Relaxed surfaces of SiO2 (I-42d)

Miller indices refer to the conventional cell with roughly a = 5.0 Å, c = 7.3 Å. A slab's termination, or an adsorbate's site, needn't be the most stable one. Unless it was free, the lattice is the bulk crystal's, which may come from another functional.

A (100) slab (40 O and 20 Si atoms), relaxed in r2SCAN with the first 20 atoms held:
60
Lattice="7.3149 0 0 0 9.9029 0 0 0 26.0986" pbc="T T F"
O 0.914 3.714 11.055
O 0.914 8.665 11.055
O 6.401 0.481 11.811
O 2.743 1.994 11.811
O 6.401 5.433 11.811
O 2.743 6.946 11.811
O 4.572 3.714 12.568
O 4.572 8.665 12.568
Si 5.486 0 13.049
Si 3.657 2.476 13.049
Si 5.486 4.951 13.049
Si 3.657 7.427 13.049
O 4.572 1.238 13.531
O 4.572 6.189 13.531
O 2.743 2.957 14.287
O 6.401 4.47 14.287
O 2.743 7.909 14.287
O 6.401 9.421 14.287
O 0.914 1.238 15.044
O 0.914 6.189 15.044
O 4.451 0.932 7.5
O 4.45 5.883 7.5
O 4.747 3.353 8.243
O 4.747 8.305 8.244
Si 3.964 2.026 8.665
Si 5.058 4.861 8.664
Si 3.964 6.977 8.665
Si 5.058 9.813 8.664
O 2.601 2.721 9.194
O 6.566 4.647 9.188
O 2.601 7.672 9.194
O 6.566 9.598 9.188
O 4.378 0.9 9.823
O 4.377 5.852 9.823
O 0.899 1.24 10.171
O 0.899 6.191 10.171
Si 0.006 0.007 10.58
Si 1.807 2.457 10.588
Si 0.006 4.959 10.58
Si 1.807 7.409 10.588
Si 1.807 2.494 15.51
Si 0.006 4.944 15.519
Si 1.807 7.446 15.51
Si 0.006 9.896 15.519
O 0.899 3.712 15.928
O 0.899 8.663 15.928
O 4.377 4.051 16.275
O 4.378 9.003 16.275
O 6.566 0.304 16.911
O 2.601 2.231 16.905
O 6.566 5.256 16.911
O 2.601 7.182 16.905
Si 5.058 0.09 17.434
Si 3.964 2.926 17.433
Si 5.058 5.042 17.434
Si 3.964 7.877 17.433
O 4.747 1.598 17.855
O 4.747 6.55 17.855
O 4.45 4.019 18.598
O 4.451 8.971 18.599

A (100) slab (20 O and 10 Si atoms), relaxed in r2SCAN with the first 11 atoms held:
30
Lattice="4.9514 0 0 0 7.3149 0 0 0 25.3422" pbc="T T F"
Si 2.476 3.657 10.574
Si 0 5.486 10.574
O 3.714 4.572 11.055
O 1.994 2.743 11.811
O 0.481 6.401 11.811
O 3.714 0.914 12.568
Si 0 0 13.049
Si 2.476 1.829 13.049
O 1.238 0.914 13.531
O 2.957 2.743 14.287
O 4.47 6.401 14.287
O 1.975 2.836 6.898
O 0.5 6.307 6.898
O 3.714 0.914 7.643
Si 2.479 1.86 8.063
Si 4.948 7.284 8.063
O 1.238 0.914 8.544
O 2.955 2.705 9.378
O 4.472 6.439 9.378
O 1.238 4.572 10.128
O 1.238 4.572 15.083
Si 2.485 3.654 15.51
Si 4.943 5.489 15.51
O 3.714 4.572 16.033
O 1.985 2.704 16.75
O 0.49 6.44 16.75
O 3.714 0.914 17.627
Si 2.444 1.849 18.037
Si 0.031 7.295 18.037
O 1.238 0.914 18.679
